Relaxed structures: P4/mmm FePt(100) on F-43m GaP(110)

2 cells of FePt(100) on 1 of GaP(110), with [001] along [1-10]; the film is strained by +3.6% and −0.4% in the plane and −1.8% along its normal. The learned potential PET-MAD placed the film on the substrate, for up to three pairs of terminations. DFT then relaxed up to 6 Å on each side of the interface, with the rest of the substrate held and the rest of the film rigid, and the same atoms of each slab alone.

The interface (10 Fe, 10 Ga, 10 P and 10 Pt atoms), relaxed in r2SCAN+rVV10:
40
Lattice="3.8427 0 0 0 5.4344 0 0 0 44.8" pbc="T T F"
P 3.837 1.202 6.754
Ga 1.916 2.338 7.354
Ga 3.842 0.001 8.803
P 1.919 4.078 8.889
P 3.842 1.336 10.78
Ga 1.922 2.704 10.818
Ga 0 0 12.716
P 1.921 4.076 12.716
P 0 1.359 14.638
Ga 1.921 2.717 14.638
Ga 0 0 16.559
P 1.921 4.076 16.559
P 0 1.359 18.48
Ga 1.921 2.717 18.48
Ga 0 0.01 20.431
P 1.921 4.093 20.374
Ga 1.922 2.694 22.239
P 0 1.357 22.38
P 1.922 4.058 24.135
Ga 3.842 0.12 24.435
Fe 1.922 2.44 25.996
Fe 1.922 4.936 26.204
Pt 0 0.966 27.034
Pt 0 3.657 27.279
Fe 1.921 2.314 28.574
Fe 1.921 5.042 28.632
Pt 0 0.969 29.854
Pt 0 3.68 29.936
Fe 1.921 2.326 31.24
Fe 1.921 5.043 31.24
Pt 0 0.967 32.579
Pt 0 3.684 32.579
Fe 1.921 2.326 33.919
Fe 1.921 5.043 33.919
Pt 0 0.967 35.258
Pt 0 3.684 35.258
Fe 1.921 2.326 36.597
Fe 1.921 5.043 36.597
Pt 0 0.967 37.937
Pt 0 3.684 37.937

The strained slab of P4/mmm FePt(100) alone (10 Fe and 10 Pt atoms), relaxed in r2SCAN+rVV10:
20
Lattice="3.8427 0 0 0 5.4344 0 0 0 25.6" pbc="T T F"
Fe 1.921 2.307 7.025
Fe 1.921 5.023 7.023
Pt 0 0.947 8.031
Pt 0 3.665 8.031
Fe 1.922 2.307 9.456
Fe 1.922 5.023 9.457
Pt 0.001 0.948 10.781
Pt 0 3.665 10.781
Fe 1.922 2.307 12.13
Fe 1.922 5.024 12.13
Pt 0 0.948 13.47
Pt 0 3.665 13.47
Fe 1.922 2.307 14.809
Fe 1.922 5.024 14.809
Pt 0 0.948 16.148
Pt 0 3.665 16.148
Fe 1.922 2.307 17.488
Fe 1.922 5.024 17.488
Pt 0 0.948 18.827
Pt 0 3.665 18.827

The interface (10 Fe, 10 Ga, 10 P and 10 Pt atoms), relaxed in r2SCAN+rVV10:
40
Lattice="3.8427 0 0 0 5.4344 0 0 0 44.8" pbc="T T F"
P 3.837 1.202 6.708
Ga 1.916 2.338 7.308
Ga 3.842 0.001 8.757
P 1.919 4.078 8.843
P 3.842 1.336 10.735
Ga 1.922 2.704 10.772
Ga 0 0 12.671
P 1.921 4.076 12.671
P 0 1.359 14.592
Ga 1.921 2.717 14.592
Ga 0 0 16.513
P 1.921 4.076 16.513
P 0 1.359 18.435
Ga 1.921 2.717 18.435
P 1.921 4.091 20.34
Ga 0 0.014 20.38
Ga 1.921 2.689 22.209
P 3.842 1.341 22.337
P 1.92 3.93 24.217
Ga 3.841 0.012 24.309
Pt 1.92 0.034 26.062
Pt 1.92 2.704 26.119
Fe 3.841 1.345 27.439
Fe 3.841 4.018 27.462
Pt 1.92 2.665 28.799
Pt 1.92 5.398 28.761
Fe 3.841 1.322 30.145
Fe 3.841 4.04 30.134
Pt 1.92 2.689 31.454
Pt 1.92 5.406 31.454
Fe 3.841 1.331 32.794
Fe 3.841 4.048 32.794
Pt 1.92 2.689 34.133
Pt 1.92 5.406 34.133
Fe 3.841 1.331 35.472
Fe 3.841 4.048 35.472
Pt 1.92 2.689 36.812
Pt 1.92 5.406 36.812
Fe 3.841 1.331 38.151
Fe 3.841 4.048 38.151

The strained slab of P4/mmm FePt(100) alone (10 Fe and 10 Pt atoms), relaxed in r2SCAN+rVV10:
20
Lattice="3.8427 0 0 0 5.4344 0 0 0 25.6" pbc="T T F"
Pt 1.916 0.049 6.835
Pt 1.916 2.766 6.835
Fe 3.837 1.407 8.081
Fe 3.837 4.125 8.081
Pt 1.915 0.05 9.475
Pt 1.915 2.767 9.475
Fe 3.837 1.409 10.83
Fe 3.837 4.127 10.83
Pt 1.916 0.053 12.13
Pt 1.916 2.77 12.13
Fe 3.837 1.411 13.47
Fe 3.837 4.128 13.47
Pt 1.916 0.053 14.809
Pt 1.916 2.77 14.809
Fe 3.837 1.411 16.148
Fe 3.837 4.128 16.148
Pt 1.916 0.053 17.488
Pt 1.916 2.77 17.488
Fe 3.837 1.411 18.827
Fe 3.837 4.128 18.827
